Relaxed structures from a DFT study of interstitial F at the C core of the basal 90° Shockley partial in SiC (P63mc)

They can include metastable forms and reference structures, such as a clean host or a free molecule. Learned potentials proposed many of the starting structures, and made any amorphous part.

The defect in the perfect supercell (C448FSi448, charge +1), relaxed in r2SCAN:
897
Lattice="18.6574 -20.1532 -1.5388 18.6574 20.1532 1.5388 0 0 12.3107" pbc="T T T"
Si 17.769 -17.628 0.001
C 17.769 -15.734 0
Si 15.992 -15.111 -0.001
Si 21.324 -15.112 0
C 15.992 -13.223 0
C 21.324 -13.224 0
Si 14.215 -12.593 0
Si 19.546 -12.594 0
Si 24.876 -12.596 0
C 14.215 -10.7 0.001
C 19.546 -10.7 0
C 24.876 -10.702 0
Si 10.662 -10.077 0.001
Si 15.992 -10.076 0.001
Si 21.323 -10.076 0
Si 26.653 -10.079 0
C 10.662 -8.189 0.001
C 15.992 -8.188 0
C 21.322 -8.189 -0.001
C 26.651 -8.191 -0.001
Si 7.108 -7.559 0.002
Si 12.439 -7.558 0.001
Si 17.769 -7.557 0
Si 23.099 -7.558 0
Si 28.429 -7.559 -0.001
C 7.11 -5.664 0.001
C 12.439 -5.664 0.001
C 17.769 -5.663 0
C 23.098 -5.664 -0.001
C 28.425 -5.665 -0.002
Si 5.332 -5.04 0.001
Si 10.662 -5.04 0
Si 15.992 -5.04 0
Si 21.322 -5.04 -0.002
Si 26.65 -5.04 -0.003
Si 31.964 -5.048 -0.005
C 5.336 -3.151 0.002
C 10.663 -3.152 0.001
C 15.992 -3.152 0
C 21.322 -3.152 -0.001
C 26.651 -3.151 -0.002
C 31.982 -3.149 -0.002
Si 3.557 -2.519 0.001
Si 8.886 -2.52 0.001
Si 14.216 -2.521 0
Si 19.545 -2.521 -0.001
Si 24.874 -2.52 -0.002
Si 30.207 -2.519 -0.003
C 3.554 -0.622 0.002
C 8.885 -0.626 0.002
C 14.216 -0.627 0.001
C 19.546 -0.627 0
C 24.876 -0.626 -0.001
C 30.202 -0.623 -0.001
C 35.537 -0.603 -0.001
Si 0.002 0.005 0.002
Si 5.331 0 0.002
Si 10.662 -0.002 0.002
Si 15.993 -0.003 0.001
Si 21.323 -0.003 0
Si 26.653 0 0
Si 31.979 0.012 0
Si 18.661 -20.141 1.545
C 18.659 -18.254 1.541
Si 20.436 -17.628 1.54
C 15.103 -15.734 1.539
C 20.436 -15.735 1.539
Si 18.657 -15.112 1.539
C 13.327 -13.224 1.539
C 18.658 -13.224 1.539
C 23.988 -13.227 1.539
Si 16.881 -12.593 1.539
Si 22.211 -12.595 1.539
C 11.55 -10.7 1.54
C 16.881 -10.699 1.539
C 22.211 -10.701 1.539
Si 13.327 -10.076 1.54
Si 18.658 -10.076 1.539
Si 23.988 -10.077 1.539
C 7.997 -8.19 1.54
C 13.327 -8.188 1.539
C 18.657 -8.188 1.539
C 23.987 -8.189 1.538
C 29.314 -8.194 1.538
Si 9.774 -7.558 1.54
Si 15.104 -7.557 1.54
Si 20.434 -7.557 1.539
Si 25.764 -7.558 1.538
C 9.775 -5.664 1.54
C 15.104 -5.663 1.539
C 20.434 -5.663 1.538
C 25.762 -5.664 1.537
C 31.081 -5.668 1.542
Si 7.997 -5.04 1.54
Si 13.327 -5.04 1.539
Si 18.657 -5.04 1.538
Si 23.986 -5.04 1.537
Si 29.311 -5.04 1.538
C 7.999 -3.151 1.541
C 13.327 -3.152 1.54
C 18.657 -3.152 1.539
C 23.986 -3.152 1.538
C 29.314 -3.151 1.538
Si 6.222 -2.52 1.54
Si 11.551 -2.52 1.539
Si 16.88 -2.521 1.539
Si 22.21 -2.52 1.537
Si 27.539 -2.519 1.536
C 0.894 -0.606 1.549
C 6.221 -0.625 1.541
C 11.55 -0.627 1.54
C 16.881 -0.627 1.539
C 22.211 -0.627 1.538
C 27.54 -0.625 1.538
C 32.861 -0.607 1.537
Si 2.668 0.006 1.543
Si 7.997 -0.001 1.541
Si 13.327 -0.003 1.54
Si 18.658 -0.003 1.539
Si 23.988 -0.002 1.539
Si 29.318 0.001 1.539
Si 34.65 0.005 1.54
C 2.669 1.894 1.54
C 7.997 1.887 1.54
C 13.327 1.885 1.539
C 18.658 1.884 1.539
C 23.988 1.886 1.538
C 29.318 1.89 1.538
C 34.648 1.896 1.54
Si 4.445 2.522 1.54
Si 9.774 2.517 1.54
Si 15.104 2.515 1.539
Si 20.434 2.516 1.539
Si 25.765 2.519 1.539
Si 31.095 2.525 1.54
C 4.444 4.416 1.539
C 9.773 4.411 1.539
C 15.103 4.408 1.539
C 20.435 4.409 1.539
C 25.765 4.412 1.538
C 31.095 4.418 1.539
Si 7.996 5.036 1.539
Si 13.326 5.033 1.538
Si 18.657 5.032 1.538
Si 23.988 5.036 1.538
Si 29.318 5.039 1.538
C 7.996 6.924 1.539
C 13.325 6.92 1.539
C 18.658 6.919 1.539
C 23.989 6.923 1.539
C 29.319 6.927 1.539
Si 11.547 7.55 1.538
Si 16.88 7.551 1.538
Si 22.211 7.554 1.539
Si 27.542 7.557 1.539
C 11.543 9.44 1.538
C 16.881 9.443 1.539
C 22.212 9.447 1.54
C 27.542 9.451 1.54
Si 13.321 10.062 1.539
Si 18.66 10.069 1.541
Si 23.988 10.074 1.541
C 13.31 11.937 1.538
C 18.661 11.95 1.539
C 23.989 11.962 1.54
Si 15.087 12.575 1.54
Si 20.437 12.594 1.542
C 15.027 14.43 1.54
C 20.452 14.483 1.541
Si 18.662 15.116 1.537
F 16.879 15.775 1.534
C 18.748 17.065 1.54
Si 16.878 17.646 1.534
Si 32.856 -2.5 1.55
Si 17.769 -17.627 3.079
C 17.768 -15.734 3.078
Si 15.991 -15.111 3.077
Si 21.323 -15.113 3.078
C 15.992 -13.223 3.078
C 21.323 -13.225 3.078
Si 14.215 -12.593 3.077
Si 19.546 -12.593 3.077
Si 24.876 -12.596 3.077
C 14.215 -10.699 3.078
C 19.546 -10.7 3.078
C 24.876 -10.702 3.078
Si 10.662 -10.077 3.079
Si 15.992 -10.076 3.079
Si 21.323 -10.076 3.078
Si 26.653 -10.079 3.078
C 10.662 -8.189 3.078
C 15.992 -8.188 3.078
C 21.322 -8.188 3.077
C 26.651 -8.191 3.077
Si 7.109 -7.559 3.08
Si 12.439 -7.558 3.079
Si 17.769 -7.557 3.078
Si 23.099 -7.558 3.077
Si 28.429 -7.559 3.078
C 7.112 -5.665 3.08
C 12.439 -5.664 3.078
C 17.769 -5.663 3.077
C 23.098 -5.664 3.076
C 28.424 -5.665 3.078
Si 5.334 -5.04 3.079
Si 10.662 -5.04 3.078
Si 15.992 -5.04 3.077
Si 21.322 -5.04 3.076
Si 26.649 -5.04 3.076
Si 31.98 -5.04 3.075
C 5.339 -3.151 3.083
C 10.663 -3.152 3.079
C 15.992 -3.152 3.078
C 21.322 -3.152 3.077
C 26.65 -3.151 3.076
C 31.968 -3.15 3.084
Si 3.563 -2.519 3.082
Si 8.886 -2.52 3.079
Si 14.216 -2.521 3.078
Si 19.545 -2.521 3.077
Si 24.874 -2.52 3.076
Si 30.198 -2.519 3.079
C 3.558 -0.623 3.081
C 8.886 -0.626 3.079
C 14.216 -0.627 3.078
C 19.546 -0.627 3.078
C 24.875 -0.626 3.077
C 30.203 -0.623 3.078
C 35.544 -0.606 3.085
Si 5.333 0 3.081
Si 10.662 -0.002 3.079
Si 15.992 -0.003 3.078
Si 21.323 -0.003 3.078
Si 26.653 0 3.078
Si 31.982 0.007 3.078
C 5.332 1.889 3.079
C 10.662 1.886 3.078
C 15.992 1.884 3.078
C 21.323 1.885 3.077
C 26.653 1.888 3.077
C 31.982 1.895 3.079
Si 7.109 2.519 3.079
Si 12.439 2.516 3.079
Si 17.769 2.515 3.078
Si 23.1 2.517 3.078
Si 28.43 2.52 3.078
Si 33.76 2.525 3.079
C 7.108 4.413 3.078
C 12.438 4.41 3.078
C 17.769 4.408 3.078
C 23.1 4.411 3.077
C 28.43 4.414 3.077
Si 5.331 5.038 3.078
Si 10.661 5.034 3.078
Si 15.992 5.032 3.077
Si 21.323 5.034 3.077
Si 26.653 5.037 3.077
Si 31.983 5.041 3.077
C 10.66 6.921 3.079
C 15.992 6.919 3.078
C 21.324 6.92 3.078
C 26.654 6.925 3.078
Si 8.884 7.555 3.077
Si 14.215 7.551 3.078
Si 19.547 7.551 3.078
Si 24.876 7.556 3.078
Si 30.207 7.559 3.078
C 8.883 9.449 3.078
C 14.213 9.442 3.078
C 19.548 9.441 3.08
C 24.877 9.45 3.079
Si 10.66 10.072 3.078
Si 15.993 10.069 3.08
Si 21.323 10.072 3.08
Si 26.654 10.075 3.079
C 15.991 11.951 3.079
C 21.325 11.958 3.08
Si 12.436 12.59 3.077
Si 17.781 12.574 3.096
Si 23.101 12.594 3.081
C 17.808 14.429 3.142
C 23.107 14.488 3.082
Si 15.988 15.116 3.078
Si 21.326 15.114 3.079
C 21.341 17.004 3.089
Si 19.568 17.653 3.081
C 15.947 17.065 3.153
C 18.657 -18.261 4.617
Si 20.435 -17.631 4.618
C 15.102 -15.733 4.616
C 20.434 -15.737 4.617
Si 18.657 -15.111 4.616
C 13.327 -13.224 4.617
C 18.658 -13.223 4.617
C 23.988 -13.227 4.617
Si 16.881 -12.593 4.616
Si 22.211 -12.595 4.616
C 11.55 -10.7 4.617
C 16.881 -10.699 4.617
C 22.211 -10.701 4.616
Si 13.327 -10.076 4.618
Si 18.658 -10.076 4.617
Si 23.988 -10.077 4.617
C 7.998 -8.19 4.618
C 13.327 -8.188 4.617
C 18.657 -8.188 4.616
C 23.987 -8.189 4.616
C 29.317 -8.191 4.615
Si 9.774 -7.558 4.618
Si 15.104 -7.557 4.617
Si 20.434 -7.557 4.616
Si 25.764 -7.559 4.616
C 9.775 -5.664 4.618
C 15.104 -5.663 4.617
C 20.433 -5.664 4.615
C 25.761 -5.664 4.615
C 31.089 -5.665 4.616
Si 7.999 -5.039 4.617
Si 13.327 -5.04 4.617
Si 18.657 -5.04 4.615
Si 23.985 -5.04 4.614
Si 29.314 -5.04 4.614
C 8 -3.151 4.619
C 13.328 -3.152 4.617
C 18.657 -3.152 4.616
C 23.986 -3.152 4.615
C 29.311 -3.151 4.617
Si 6.224 -2.519 4.619
Si 11.551 -2.52 4.617
Si 16.88 -2.521 4.616
Si 22.209 -2.52 4.615
Si 27.537 -2.519 4.615
Si 32.871 -2.519 4.614
C 0.892 -0.621 4.619
C 6.222 -0.625 4.619
C 11.551 -0.626 4.618
C 16.881 -0.627 4.617
C 22.211 -0.627 4.616
C 27.54 -0.625 4.616
C 32.872 -0.621 4.615
Si 2.667 0.001 4.619
Si 7.998 -0.001 4.619
Si 13.328 -0.003 4.618
Si 18.658 -0.003 4.617
Si 23.988 -0.002 4.616
Si 29.318 0.001 4.617
Si 34.651 0.008 4.619
C 2.667 1.891 4.617
C 7.997 1.887 4.617
C 13.327 1.885 4.617
C 18.658 1.884 4.616
C 23.988 1.886 4.616
C 29.317 1.889 4.616
C 34.648 1.896 4.618
Si 4.443 2.52 4.618
Si 9.774 2.517 4.618
Si 15.104 2.515 4.617
Si 20.434 2.516 4.617
Si 25.765 2.519 4.616
Si 31.095 2.523 4.617
C 4.443 4.415 4.617
C 9.773 4.411 4.617
C 15.103 4.409 4.617
C 20.435 4.409 4.616
C 25.765 4.412 4.616
C 31.095 4.417 4.617
Si 7.996 5.036 4.616
Si 13.326 5.034 4.616
Si 18.657 5.032 4.616
Si 23.988 5.035 4.616
Si 29.318 5.039 4.616
C 7.996 6.925 4.617
C 13.326 6.921 4.617
C 18.658 6.919 4.617
C 23.989 6.923 4.617
C 29.319 6.927 4.617
Si 11.55 7.554 4.616
Si 16.88 7.55 4.617
Si 22.212 7.553 4.617
Si 27.542 7.557 4.616
C 11.549 9.447 4.616
C 16.882 9.441 4.618
C 22.213 9.447 4.618
C 27.542 9.451 4.617
Si 13.328 10.072 4.616
Si 18.662 10.06 4.624
Si 23.989 10.074 4.619
C 18.667 11.935 4.629
C 13.325 11.958 4.616
C 23.99 11.962 4.619
Si 15.105 12.594 4.618
Si 20.437 12.589 4.622
C 15.095 14.483 4.628
C 20.449 14.485 4.626
Si 18.666 15.104 4.628
C 18.659 17.004 4.617
Si 16.873 17.654 4.632
Si 17.769 -17.627 6.155
C 17.768 -15.734 6.155
Si 15.991 -15.111 6.154
Si 21.323 -15.113 6.155
C 15.992 -13.223 6.155
C 21.323 -13.225 6.155
Si 14.215 -12.593 6.155
Si 19.546 -12.593 6.155
Si 24.877 -12.596 6.155
C 14.215 -10.699 6.156
C 19.546 -10.7 6.155
C 24.876 -10.702 6.155
Si 10.662 -10.077 6.157
Si 15.992 -10.076 6.156
Si 21.323 -10.076 6.156
Si 26.654 -10.079 6.155
C 10.662 -8.189 6.156
C 15.992 -8.188 6.156
C 21.322 -8.189 6.155
C 26.652 -8.19 6.154
Si 7.11 -7.559 6.158
Si 12.439 -7.558 6.157
Si 17.769 -7.557 6.156
Si 23.099 -7.558 6.155
Si 28.43 -7.559 6.155
C 7.113 -5.664 6.157
C 12.44 -5.664 6.156
C 17.769 -5.663 6.155
C 23.098 -5.664 6.154
C 28.425 -5.665 6.153
Si 5.336 -5.039 6.156
Si 10.663 -5.04 6.156
Si 15.992 -5.04 6.155
Si 21.321 -5.04 6.154
Si 26.649 -5.04 6.152
Si 31.982 -5.04 6.152
C 5.335 -3.151 6.157
C 10.664 -3.152 6.157
C 15.992 -3.152 6.156
C 21.322 -3.152 6.155
C 26.648 -3.152 6.153
C 31.98 -3.15 6.153
Si 3.556 -2.518 6.156
Si 8.888 -2.52 6.156
Si 14.216 -2.521 6.156
Si 19.545 -2.521 6.155
Si 24.873 -2.52 6.153
Si 30.203 -2.519 6.152
C 3.557 -0.623 6.157
C 8.886 -0.626 6.157
C 14.216 -0.627 6.156
C 19.546 -0.627 6.155
C 24.875 -0.626 6.154
C 30.206 -0.624 6.154
C 35.538 -0.621 6.155
Si 0.001 0.002 6.157
Si 5.333 0 6.158
Si 10.663 -0.002 6.157
Si 15.993 -0.003 6.156
Si 21.323 -0.003 6.155
Si 26.652 0 6.155
Si 31.985 0.001 6.155
C 5.332 1.889 6.156
C 10.662 1.886 6.156
C 15.992 1.884 6.155
C 21.323 1.885 6.155
C 26.652 1.888 6.154
C 31.983 1.891 6.154
Si 7.109 2.519 6.157
Si 12.439 2.516 6.156
Si 17.769 2.515 6.156
Si 23.1 2.517 6.155
Si 28.429 2.52 6.155
Si 33.759 2.526 6.156
C 7.108 4.413 6.156
C 12.438 4.41 6.156
C 17.769 4.408 6.155
C 23.101 4.41 6.155
C 28.43 4.414 6.155
Si 5.331 5.038 6.155
Si 10.661 5.035 6.155
Si 15.992 5.033 6.155
Si 21.323 5.033 6.155
Si 26.653 5.037 6.154
Si 31.983 5.042 6.154
C 10.661 6.923 6.156
C 15.992 6.919 6.156
C 21.325 6.919 6.156
C 26.654 6.925 6.156
Si 19.548 7.548 6.157
Si 8.884 7.556 6.155
Si 14.215 7.553 6.155
Si 24.877 7.555 6.155
Si 30.207 7.559 6.155
C 8.884 9.45 6.155
C 14.216 9.447 6.155
C 19.551 9.438 6.16
C 24.878 9.45 6.157
Si 10.662 10.074 6.155
Si 15.995 10.071 6.156
Si 21.325 10.07 6.159
Si 26.654 10.075 6.157
C 15.993 11.958 6.156
C 21.328 11.958 6.159
Si 12.439 12.594 6.155
Si 17.773 12.589 6.158
Si 23.103 12.593 6.159
C 17.771 14.485 6.165
C 23.107 14.488 6.159
Si 15.991 15.113 6.153
Si 21.329 15.114 6.158
C 15.992 17.004 6.167
C 21.328 17.003 6.159
Si 19.546 17.635 6.152
Si 18.661 -20.141 7.692
C 18.659 -18.254 7.692
Si 20.436 -17.629 7.695
C 15.103 -15.734 7.693
C 20.435 -15.735 7.694
Si 18.657 -15.112 7.694
C 13.327 -13.224 7.694
C 18.658 -13.224 7.694
C 23.988 -13.227 7.694
Si 16.881 -12.593 7.694
Si 22.211 -12.595 7.694
C 11.55 -10.7 7.695
C 16.881 -10.699 7.695
C 22.211 -10.701 7.694
Si 13.327 -10.076 7.695
Si 18.658 -10.076 7.695
Si 23.988 -10.077 7.694
C 7.998 -8.19 7.696
C 13.327 -8.188 7.695
C 18.657 -8.188 7.694
C 23.987 -8.189 7.693
C 29.317 -8.191 7.693
Si 9.774 -7.558 7.696
Si 15.104 -7.557 7.695
Si 20.434 -7.557 7.694
Si 25.764 -7.558 7.693
C 9.775 -5.664 7.695
C 15.104 -5.664 7.694
C 20.434 -5.663 7.693
C 25.761 -5.664 7.692
C 31.089 -5.665 7.69
Si 7.999 -5.039 7.695
Si 13.327 -5.04 7.694
Si 18.657 -5.04 7.693
Si 23.985 -5.04 7.692
Si 29.314 -5.04 7.689
C 8 -3.151 7.695
C 13.328 -3.152 7.695
C 18.657 -3.152 7.694
C 23.986 -3.152 7.693
C 29.31 -3.151 7.689
Si 6.224 -2.519 7.694
Si 11.551 -2.52 7.695
Si 16.88 -2.521 7.694
Si 22.209 -2.52 7.693
Si 27.536 -2.519 7.69
Si 32.87 -2.519 7.69
C 0.892 -0.621 7.693
C 6.222 -0.625 7.695
C 11.551 -0.627 7.696
C 16.881 -0.627 7.695
C 22.211 -0.627 7.694
C 27.539 -0.625 7.692
C 32.872 -0.621 7.694
Si 2.667 0.001 7.696
Si 7.998 -0.001 7.696
Si 13.328 -0.003 7.696
Si 18.658 -0.003 7.695
Si 23.988 -0.002 7.694
Si 29.317 0.001 7.693
Si 34.651 0.008 7.693
C 2.666 1.891 7.695
C 7.997 1.887 7.695
C 13.327 1.885 7.695
C 18.658 1.884 7.694
C 23.988 1.886 7.694
C 29.317 1.89 7.692
C 34.647 1.896 7.692
Si 4.443 2.52 7.695
Si 9.774 2.518 7.695
Si 15.104 2.515 7.695
Si 20.434 2.515 7.694
Si 25.765 2.519 7.694
Si 31.095 2.523 7.693
C 4.443 4.415 7.694
C 9.773 4.412 7.694
C 15.103 4.409 7.694
C 20.435 4.409 7.694
C 25.765 4.412 7.694
C 31.095 4.417 7.693
Si 7.996 5.037 7.694
Si 13.326 5.034 7.694
Si 18.657 5.031 7.694
Si 23.988 5.035 7.694
Si 29.318 5.039 7.693
C 7.996 6.925 7.694
C 13.326 6.922 7.694
C 18.657 6.917 7.695
C 23.99 6.923 7.695
C 29.319 6.927 7.694
Si 11.55 7.555 7.694
Si 16.881 7.551 7.694
Si 22.212 7.553 7.694
Si 27.542 7.557 7.694
C 11.55 9.449 7.694
C 16.882 9.445 7.695
C 22.215 9.446 7.696
C 27.543 9.451 7.695
Si 13.328 10.073 7.695
Si 18.661 10.068 7.696
Si 23.99 10.073 7.696
C 13.326 11.961 7.693
C 18.661 11.956 7.695
C 23.992 11.961 7.696
Si 15.106 12.594 7.695
Si 20.437 12.592 7.697
C 15.102 14.488 7.693
C 20.438 14.488 7.695
Si 18.657 15.114 7.693
C 18.66 17.004 7.695
Si 16.879 17.635 7.692
Si 17.769 -17.628 9.234
C 17.769 -15.734 9.233
Si 15.992 -15.111 9.232
Si 21.323 -15.112 9.233
C 15.992 -13.223 9.233
C 21.323 -13.225 9.233
Si 14.215 -12.593 9.233
Si 19.546 -12.594 9.233
Si 24.876 -12.596 9.232
C 14.215 -10.699 9.234
C 19.546 -10.7 9.233
C 24.876 -10.702 9.232
Si 10.662 -10.077 9.235
Si 15.992 -10.076 9.234
Si 21.323 -10.076 9.233
Si 26.653 -10.079 9.233
C 10.662 -8.189 9.234
C 15.992 -8.188 9.233
C 21.322 -8.189 9.232
C 26.651 -8.191 9.231
Si 7.109 -7.559 9.235
Si 12.439 -7.558 9.234
Si 17.769 -7.557 9.233
Si 23.099 -7.558 9.233
Si 28.429 -7.559 9.232
C 7.112 -5.665 9.234
C 12.439 -5.664 9.234
C 17.769 -5.663 9.233
C 23.098 -5.664 9.232
C 28.423 -5.665 9.228
Si 5.334 -5.039 9.233
Si 10.662 -5.04 9.234
Si 15.992 -5.04 9.233
Si 21.322 -5.04 9.232
Si 26.649 -5.04 9.229
Si 31.979 -5.039 9.228
C 5.339 -3.151 9.232
C 10.663 -3.152 9.234
C 15.992 -3.152 9.233
C 21.322 -3.152 9.232
C 26.65 -3.151 9.231
C 31.966 -3.149 9.223
Si 3.562 -2.519 9.23
Si 8.886 -2.52 9.234
Si 14.216 -2.521 9.233
Si 19.545 -2.521 9.232
Si 24.874 -2.52 9.231
Si 30.198 -2.519 9.225
C 3.558 -0.623 9.233
C 8.886 -0.626 9.235
C 14.216 -0.627 9.234
C 19.546 -0.627 9.233
C 24.875 -0.626 9.232
C 30.203 -0.623 9.23
C 35.543 -0.605 9.224
Si 5.333 0 9.235
Si 10.662 -0.002 9.235
Si 15.993 -0.003 9.234
Si 21.323 -0.003 9.233
Si 26.653 -0.001 9.232
Si 31.981 0.007 9.232
C 5.332 1.889 9.234
C 10.662 1.886 9.233
C 15.992 1.884 9.233
C 21.323 1.885 9.233
C 26.653 1.888 9.232
C 31.981 1.895 9.23
Si 7.109 2.519 9.234
Si 12.439 2.516 9.234
Si 17.769 2.515 9.234
Si 23.1 2.517 9.233
Si 28.43 2.52 9.233
Si 33.76 2.526 9.232
C 7.108 4.413 9.233
C 12.438 4.41 9.233
C 17.769 4.408 9.233
C 23.101 4.41 9.233
C 28.43 4.414 9.232
Si 5.331 5.039 9.232
Si 10.661 5.035 9.232
Si 15.992 5.033 9.232
Si 21.323 5.033 9.232
Si 26.653 5.037 9.232
Si 31.983 5.041 9.232
C 10.661 6.923 9.233
C 15.992 6.919 9.233
C 21.325 6.919 9.233
C 26.654 6.925 9.233
Si 19.547 7.548 9.231
Si 8.884 7.556 9.232
Si 14.215 7.553 9.232
Si 24.877 7.555 9.233
Si 30.207 7.559 9.233
C 8.884 9.45 9.232
C 14.216 9.447 9.233
C 19.551 9.438 9.23
C 24.878 9.45 9.235
Si 10.662 10.074 9.233
Si 15.994 10.071 9.234
Si 21.325 10.07 9.234
Si 26.654 10.075 9.235
C 15.993 11.958 9.232
C 21.327 11.958 9.232
Si 12.438 12.595 9.233
Si 17.773 12.589 9.234
Si 23.103 12.593 9.235
C 17.771 14.485 9.224
C 23.107 14.488 9.232
Si 15.99 15.114 9.23
Si 21.328 15.114 9.23
C 15.992 17.004 9.22
C 21.327 17.003 9.234
Si 19.545 17.635 9.235
C 18.66 -18.257 10.772
Si 20.436 -17.629 10.773
C 15.103 -15.734 10.772
C 20.436 -15.735 10.772
Si 18.657 -15.112 10.771
C 13.327 -13.224 10.772
C 18.658 -13.224 10.772
C 23.989 -13.226 10.772
Si 16.881 -12.593 10.772
Si 22.211 -12.594 10.771
C 11.55 -10.7 10.773
C 16.881 -10.699 10.772
C 22.211 -10.7 10.772
Si 13.327 -10.076 10.773
Si 18.658 -10.076 10.773
Si 23.988 -10.077 10.772
C 7.997 -8.19 10.773
C 13.327 -8.188 10.773
C 18.657 -8.188 10.772
C 23.987 -8.189 10.771
C 29.314 -8.193 10.77
Si 9.774 -7.558 10.774
Si 15.104 -7.557 10.773
Si 20.434 -7.558 10.772
Si 25.764 -7.558 10.771
C 9.774 -5.664 10.773
C 15.104 -5.663 10.772
C 20.434 -5.664 10.771
C 25.762 -5.664 10.77
C 31.08 -5.667 10.764
Si 7.997 -5.04 10.772
Si 13.327 -5.04 10.772
Si 18.657 -5.04 10.771
Si 23.986 -5.04 10.77
Si 29.311 -5.04 10.765
C 7.999 -3.151 10.773
C 13.327 -3.152 10.773
C 18.657 -3.152 10.772
C 23.986 -3.152 10.771
C 29.313 -3.151 10.769
Si 6.222 -2.519 10.772
Si 11.551 -2.52 10.773
Si 16.88 -2.521 10.772
Si 22.21 -2.52 10.771
Si 27.538 -2.519 10.769
Si 32.855 -2.499 10.751
C 0.894 -0.607 10.763
C 6.221 -0.625 10.773
C 11.55 -0.627 10.773
C 16.881 -0.627 10.772
C 22.211 -0.627 10.771
C 27.539 -0.625 10.77
C 32.86 -0.606 10.771
Si 2.668 0.006 10.772
Si 7.997 -0.001 10.774
Si 13.327 -0.003 10.773
Si 18.658 -0.003 10.772
Si 23.988 -0.002 10.772
Si 29.318 0.001 10.771
Si 34.65 0.006 10.772
C 2.668 1.894 10.772
C 7.997 1.887 10.773
C 13.327 1.885 10.772
C 18.658 1.884 10.772
C 23.988 1.886 10.771
C 29.318 1.89 10.771
C 34.647 1.897 10.769
Si 4.444 2.522 10.773
Si 9.774 2.517 10.773
Si 15.104 2.515 10.772
Si 20.435 2.516 10.772
Si 25.765 2.518 10.772
Si 31.095 2.525 10.771
C 4.444 4.416 10.772
C 9.773 4.411 10.771
C 15.103 4.409 10.772
C 20.435 4.409 10.772
C 25.765 4.412 10.771
C 31.095 4.418 10.771
Si 7.996 5.036 10.771
Si 13.326 5.033 10.771
Si 18.657 5.032 10.771
Si 23.988 5.035 10.771
Si 29.318 5.039 10.771
C 7.996 6.925 10.771
C 13.326 6.921 10.771
C 18.658 6.919 10.772
C 23.989 6.923 10.772
C 29.319 6.927 10.772
Si 11.549 7.554 10.771
Si 16.88 7.55 10.771
Si 22.212 7.553 10.772
Si 27.542 7.557 10.772
C 11.549 9.447 10.771
C 16.882 9.441 10.771
C 22.213 9.447 10.773
C 27.542 9.451 10.773
Si 13.328 10.072 10.773
Si 18.662 10.06 10.768
Si 23.989 10.073 10.774
C 18.666 11.936 10.76
C 13.324 11.959 10.771
C 23.99 11.962 10.773
Si 15.104 12.595 10.772
Si 20.437 12.589 10.772
C 15.094 14.484 10.759
C 20.448 14.485 10.765
Si 18.665 15.106 10.757
C 18.658 17.005 10.773
Si 16.872 17.654 10.751
C 17.809 14.429 12.248
C 15.946 17.069 12.234
C 5.332 1.889 12.312
C 10.662 1.885 12.311
C 15.992 1.884 12.311
C 21.323 1.885 12.31
C 26.653 1.888 12.31
C 31.981 1.898 12.31
Si 7.109 2.519 12.312
Si 12.439 2.516 12.311
Si 17.769 2.515 12.311
Si 23.1 2.517 12.311
Si 28.43 2.52 12.31
Si 33.761 2.525 12.311
C 7.108 4.413 12.311
C 12.438 4.409 12.31
C 17.769 4.408 12.311
C 23.1 4.41 12.31
C 28.43 4.414 12.31
Si 5.332 5.039 12.31
Si 10.661 5.034 12.31
Si 15.992 5.032 12.31
Si 21.323 5.034 12.31
Si 26.653 5.037 12.31
Si 31.983 5.041 12.31
C 10.66 6.921 12.31
C 15.992 6.919 12.311
C 21.324 6.92 12.311
C 26.654 6.925 12.311
Si 8.884 7.555 12.31
Si 14.214 7.551 12.309
Si 19.547 7.551 12.31
Si 24.877 7.556 12.311
Si 30.207 7.559 12.311
C 8.882 9.449 12.31
C 14.213 9.442 12.31
C 19.548 9.441 12.311
C 24.877 9.45 12.312
Si 10.66 10.072 12.311
Si 15.992 10.069 12.311
Si 21.323 10.071 12.312
Si 26.654 10.075 12.313
C 15.991 11.951 12.308
C 21.325 11.958 12.311
Si 12.436 12.59 12.311
Si 17.78 12.574 12.298
Si 23.101 12.594 12.313
C 23.106 14.488 12.31
Si 15.988 15.119 12.304
Si 21.325 15.114 12.31
C 21.34 17.003 12.304
Si 19.566 17.653 12.305
